Relaxed crystal structures

AgInAl4Se8 (C2), relaxed in HSEsol:
{"group": "C2", "cell": {"a": 8.067, "b": 10.711, "c": 8.072, "beta": 90.44}, "sites": [["Ag", "2a", 0, 0, 0], ["In", "2b", 0, 0.5117, 0.5], ["Al", "2a", 0, 0.5201, 0], ["Al", "2b", 0, 0.9907, 0.5], ["Al", "4c", 0.2415, 0.7565, 0.2434], ["Se", "4c", -0.0007, 0.3736, 0.7654], ["Se", "4c", 0.0112, 0.8628, 0.7348], ["Se", "4c", 0.2279, 0.1405, 0.4977], ["Se", "4c", 0.2399, 0.6438, 0.9939]]}

Al2Se3 (Cc), relaxed in HSEsol:
{"group": "Cc", "cell": {"a": 11.687, "b": 6.703, "c": 7.314, "beta": 121.11}, "sites": [["Al", "4a", 0.125, 0.0963, 0.38], ["Al", "4a", 0.4664, 0.066, 0.3922], ["Se", "4a", -0.0077, 0.0837, -0.0058], ["Se", "4a", 0.3284, 0.0939, 0.0055], ["Se", "4a", 0.6711, 0.0867, 0.0221]]}

AgAlSe2 (I-42d), relaxed in HSEsol:
{"group": "I-42d", "cell": {"a": 5.934, "c": 10.892}, "sites": [["Ag", "4a", 0, 0, 0], ["Al", "4b", 0, 0, 0.5], ["Se", "8d", 0.2847, 0.25, 0.125]]}

Al2Se3 (P61), relaxed in HSEsol:
{"group": "P6_1", "cell": {"a": 6.742, "c": 18.773}, "sites": [["Al", "6a", 0.3277, -0.0037, 0.132], ["Al", "6a", 0.0194, 0.3647, 0.128], ["Se", "6a", 0.3508, -0.0002, 0.0027], ["Se", "6a", 0.0111, 0.3287, -0.0004], ["Se", "6a", 0.6745, 0.6662, 0.0085]]}

Al7Se10 (R32), relaxed in HSEsol:
{"group": "R32", "cell": {"a": 13.343, "c": 16.653}, "sites": [["Al", "6c", 0, 0, 0.077], ["Al", "18f", 0.8063, 0.9236, 0.273], ["Al", "18f", 0.6751, 0.9265, 0.0829], ["Se", "6c", 0, 0, 0.3281], ["Se", "18f", 0.8099, 0.8722, 0.1334], ["Se", "18f", 0.8001, 0.1025, 0.2765], ["Se", "9d", 0.4199, 0, 0], ["Se", "9e", 0.818, 0, 0.5]]}

Al7Se10 (R32), relaxed in HSE06:
{"group": "R32", "cell": {"a": 13.552, "c": 16.834}, "sites": [["Al", "6c", 0, 0, 0.077], ["Al", "18f", 0.8067, 0.9258, 0.2732], ["Al", "18f", 0.6765, 0.9293, 0.083], ["Se", "6c", 0, 0, 0.3262], ["Se", "18f", 0.8109, 0.8774, 0.1337], ["Se", "18f", 0.7999, 0.1021, 0.2782], ["Se", "9d", 0.4247, 0, 0], ["Se", "9e", 0.8139, 0, 0.5]]}

InAl5Se8 (C2), relaxed in HSEsol:
{"group": "C2", "cell": {"a": 16.323, "b": 5.313, "c": 8.598, "beta": 108.88}, "sites": [["In", "2a", 0, 0.15, 0], ["Al", "2b", 0, 0.2653, 0.5], ["Al", "4c", 0.2746, 0.7313, 0.1554], ["Al", "4c", 0.1644, 0.7221, 0.4988], ["Se", "4c", 0.159, 0.4866, -0.0079], ["Se", "4c", 0.0507, 0.4969, 0.3175], ["Se", "4c", 0.2131, -0.0056, 0.3215], ["Se", "4c", 0.3924, 0.4781, 0.3257]]}

InAl3Se5 (R32), relaxed in HSEsol:
{"group": "R32", "cell": {"a": 13.871, "c": 16.868}, "sites": [["In", "3a", 0, 0, 0], ["In", "9e", 0.2579, 0, 0.5], ["Al", "18f", 0.8131, 0.9387, 0.2701], ["Al", "18f", 0.686, 0.9377, 0.0843], ["Se", "6c", 0, 0, 0.3271], ["Se", "18f", 0.8188, 0.8954, 0.1343], ["Se", "18f", 0.802, 0.1069, 0.2825], ["Se", "9d", 0.4439, 0, 0], ["Se", "9e", 0.8044, 0, 0.5]]}

Al2Se3 (Pca21), relaxed in HSEsol:
{"group": "Pca2_1", "cell": {"a": 6.615, "b": 12.11, "c": 13.253}, "sites": [["Al", "4a", 0.6044, 0.0785, 0.0507], ["Al", "4a", 0.7512, 0.2652, -0.0741], ["Al", "4a", 0.7654, 0.5786, -0.061], ["Al", "4a", 0.6188, 0.765, 0.064], ["Se", "4a", 0.7756, 0.9271, 0.1337], ["Se", "4a", 0.5988, 0.1008, -0.1227], ["Se", "4a", 0.7651, 0.2467, 0.1095], ["Se", "4a", 0.5942, 0.4271, -0.144], ["Se", "4a", 0.772, 0.6006, 0.1123], ["Se", "4a", 0.6045, 0.7468, -0.1194]]}

AgAl5Se8 (Cm), relaxed in HSEsol:
{"group": "Cm", "cell": {"a": 13.667, "b": 7.674, "c": 7.194, "beta": 75.08}, "sites": [["Ag", "2a", 0.175, 0, -0.17], ["Al", "4b", 0.0395, 0.2424, 0.0797], ["Al", "4b", -0.0875, 0.2649, -0.209], ["Al", "2a", -0.2193, 0, 0.0743], ["Se", "2a", 0.0946, 0, 0.2301], ["Se", "4b", 0.0873, 0.277, -0.259], ["Se", "4b", -0.1465, 0.2684, 0.1443], ["Se", "2a", -0.1731, 0, -0.2739], ["Se", "2a", 0.3581, 0, -0.3709], ["Se", "2a", -0.3998, 0, 0.2277]]}

Al2Se3 (Cc), relaxed in HSEsol:
{"group": "Cc", "cell": {"a": 6.649, "b": 11.693, "c": 6.618, "beta": 108.49}, "sites": [["Al", "4a", 0, 0.2477, 0], ["Al", "4a", 0.0324, 0.5847, 0.0029], ["Se", "4a", 0.386, 0.2544, 0.1145], ["Se", "4a", 0.3973, 0.5853, 0.1405], ["Se", "4a", 0.373, 0.921, 0.1192]]}

Al2Se3 (Cc), relaxed in HSEsol:
{"group": "Cc", "cell": {"a": 11.612, "b": 6.707, "c": 13.089, "beta": 106.75}, "sites": [["Al", "4a", 0.397, 0.2529, 0.192], ["Al", "4a", 0.7098, 0.2484, 0.1865], ["Al", "4a", 0.4608, 0.9382, 0.4382], ["Al", "4a", 0.8087, 0.9164, 0.4398], ["Se", "4a", -0.0095, 0.2441, 0.009], ["Se", "4a", 0.3121, 0.2409, -0.0009], ["Se", "4a", 0.6494, 0.2482, -0.0062], ["Se", "4a", 0.0778, 0.9164, 0.2575], ["Se", "4a", 0.4066, 0.9056, 0.2457], ["Se", "4a", 0.7353, 0.9068, 0.2468]]}

Al2Se3 (P31), relaxed in HSEsol:
{"group": "P3_1", "cell": {"a": 6.694, "c": 9.398}, "sites": [["Al", "3a", 0.5624, 0.7891, 0.256], ["Al", "3a", 0.8798, 0.4175, 0.2538], ["Se", "3a", 0.2179, 0.1146, 0.0167], ["Se", "3a", 0.565, 0.788, -0.0016], ["Se", "3a", 0.8909, 0.4612, -0.0027]]}

Al2Se3 (P21), relaxed in HSEsol:
{"group": "P2_1", "cell": {"a": 6.709, "b": 12.541, "c": 6.663, "beta": 119.46}, "sites": [["Al", "2a", 0.0107, 0.192, 0.5279], ["Al", "2a", 0.3338, 0.1926, 0.1586], ["Al", "2a", 0.3271, 0.4418, 0.4881], ["Al", "2a", 0.6538, 0.4425, 0.1811], ["Se", "2a", 0.6702, 0.0124, 0.8306], ["Se", "2a", 0.0005, 0.0003, 0.4794], ["Se", "2a", 0.3337, -0.0008, 0.1622], ["Se", "2a", 0.008, 0.2599, 0.8469], ["Se", "2a", 0.3494, 0.249, 0.5153], ["Se", "2a", 0.6833, 0.2503, 0.1706]]}

Al2Se3 (Cmc21), relaxed in HSEsol:
{"group": "Cmc2_1", "cell": {"a": 11.603, "b": 6.732, "c": 6.319}, "sites": [["Al", "8b", 0.3405, 0.1674, 0.384], ["Se", "8b", 0.3355, 0.1742, 0], ["Se", "4a", 0, 0.1708, 0.0182]]}

Al2Se3 (Pna21), relaxed in HSEsol:
{"group": "Pna2_1", "cell": {"a": 6.629, "b": 11.715, "c": 6.313}, "sites": [["Al", "4a", 0.8277, -0.0004, 0.38], ["Al", "4a", 0.8314, 0.335, 0.3486], ["Se", "4a", 0.8257, 0.004, -0.0068], ["Se", "4a", 0.8365, 0.3353, -0.0174], ["Se", "4a", 0.8345, 0.6714, 0.0079]]}

Al2Se3 (Cc), relaxed in HSEsol:
{"group": "Cc", "cell": {"a": 14.209, "b": 11.621, "c": 13.287, "beta": 117.52}, "sites": [["Al", "4a", 0.189, 0.1632, 0.0945], ["Al", "4a", 0.1963, 0.5027, 0.0912], ["Al", "4a", 0.1992, -0.007, 0.3459], ["Al", "4a", 0.194, 0.3392, 0.3506], ["Al", "4a", 0.4401, 0.8397, 0.387], ["Al", "4a", 0.4502, 0.4912, 0.3901], ["Al", "4a", 0.4468, -0.0152, 0.6409], ["Al", "4a", 0.4439, 0.6729, 0.6376], ["Se", "4a", 0.0133, 0.8325, 0.0008], ["Se", "4a", 0.0049, 0.167, 0.0081], ["Se", "4a", 0.0038, 0.4865, -0.0026], ["Se", "4a", 0.0092, 0.6716, 0.2588], ["Se", "4a", 0.0058, 0.0059, 0.2443], ["Se", "4a", 0.003, 0.3357, 0.2454], ["Se", "4a", 0.263, 0.1696, 0.3003], ["Se", "4a", 0.2563, 0.833, 0.2877], ["Se", "4a", 0.257, 0.5073, 0.2935], ["Se", "4a", 0.2601, 0.3331, 0.5459], ["Se", "4a", 0.2555, 0.0095, 0.5473], ["Se", "4a", 0.2518, 0.6699, 0.5333]]}

Al2Se3 (Cc), relaxed in HSEsol:
{"group": "Cc", "cell": {"a": 6.716, "b": 11.671, "c": 19.371, "beta": 104.3}, "sites": [["Al", "4a", 0.0549, 0.4947, 0.128], ["Al", "4a", 0.0853, 0.8354, 0.128], ["Al", "4a", 0.352, 0.3448, 0.2949], ["Al", "4a", 0.3448, 0.6589, 0.294], ["Al", "4a", 0.7793, 0.3316, 0.462], ["Al", "4a", 0.8032, 0.6755, 0.46], ["Se", "4a", -0.0059, 0.1663, 0.0084], ["Se", "4a", -0.0061, 0.5001, -0.0011], ["Se", "4a", -0.0129, 0.8363, -0.0007], ["Se", "4a", 0.2699, -0.0042, 0.1743], ["Se", "4a", 0.2672, 0.3268, 0.166], ["Se", "4a", 0.2733, 0.6609, 0.1653], ["Se", "4a", 0.7208, 0.0014, 0.3415], ["Se", "4a", 0.7222, 0.3366, 0.3334], ["Se", "4a", 0.717, 0.6666, 0.3311]]}

Al2Se3 (P1), relaxed in HSEsol:
{"group": "P1", "cell": {"a": 6.725, "b": 6.717, "c": 13.106, "alpha": 75.57, "beta": 90.17, "gamma": 120.05}, "sites": [["Al", "1a", 0.2693, 0.5387, 0.192], ["Al", "1a", 0.587, 0.1741, 0.1979], ["Al", "1a", 0.5052, 0.3441, 0.4471], ["Al", "1a", 0.8296, 0.0374, 0.4444], ["Al", "1a", 0.7321, 0.5113, 0.6923], ["Al", "1a", 0.0996, 0.1874, 0.6973], ["Al", "1a", 0.6893, 0.6996, 0.9449], ["Al", "1a", -0.0027, 0.3313, 0.9429], ["Se", "1a", 0.9843, 0.9737, 0.014], ["Se", "1a", 0.3187, 0.6484, -0.0008], ["Se", "1a", 0.6468, 0.3085, 0.0039], ["Se", "1a", 0.2419, 0.811, 0.26], ["Se", "1a", 0.5867, 0.4915, 0.2538], ["Se", "1a", 0.9182, 0.1466, 0.2527], ["Se", "1a", 0.484, 0.9805, 0.5127], ["Se", "1a", 0.83, 0.6636, 0.5004], ["Se", "1a", 0.1575, 0.3343, 0.504], ["Se", "1a", 0.3984, 0.1445, 0.7635], ["Se", "1a", 0.725, 0.8199, 0.7523], ["Se", "1a", 0.0679, 0.4926, 0.7508]]}

Al2Se3 (Cmc21), relaxed in HSEsol:
{"group": "Cmc2_1", "cell": {"a": 3.752, "b": 20.03, "c": 6.149}, "sites": [["Al", "4a", 0, 0.3295, 0], ["Al", "4a", 0, 0.875, 0.4314], ["Se", "4a", 0, 0.772, 0.2297], ["Se", "4a", 0, 0.8867, 0.8103], ["Se", "4a", 0, 0.4284, 0.2701]]}

Al2Se3 (Cc), relaxed in HSE06:
{"group": "Cc", "cell": {"a": 11.857, "b": 6.793, "c": 7.381, "beta": 121.09}, "sites": [["Al", "4a", 0.125, 0.0965, 0.38], ["Al", "4a", 0.4659, 0.0653, 0.3925], ["Se", "4a", -0.0043, 0.0868, -0.0048], ["Se", "4a", 0.3285, 0.0881, 0.0071], ["Se", "4a", 0.6673, 0.089, 0.0198]]}

Al2Se3 (Cmc21), relaxed in HSE06:
{"group": "Cmc2_1", "cell": {"a": 3.774, "b": 21.326, "c": 6.194}, "sites": [["Al", "4a", 0, 0.3257, 0], ["Al", "4a", 0, 0.8687, 0.4305], ["Se", "4a", 0, 0.7716, 0.2298], ["Se", "4a", 0, 0.8791, 0.8088], ["Se", "4a", 0, 0.4192, 0.2706]]}
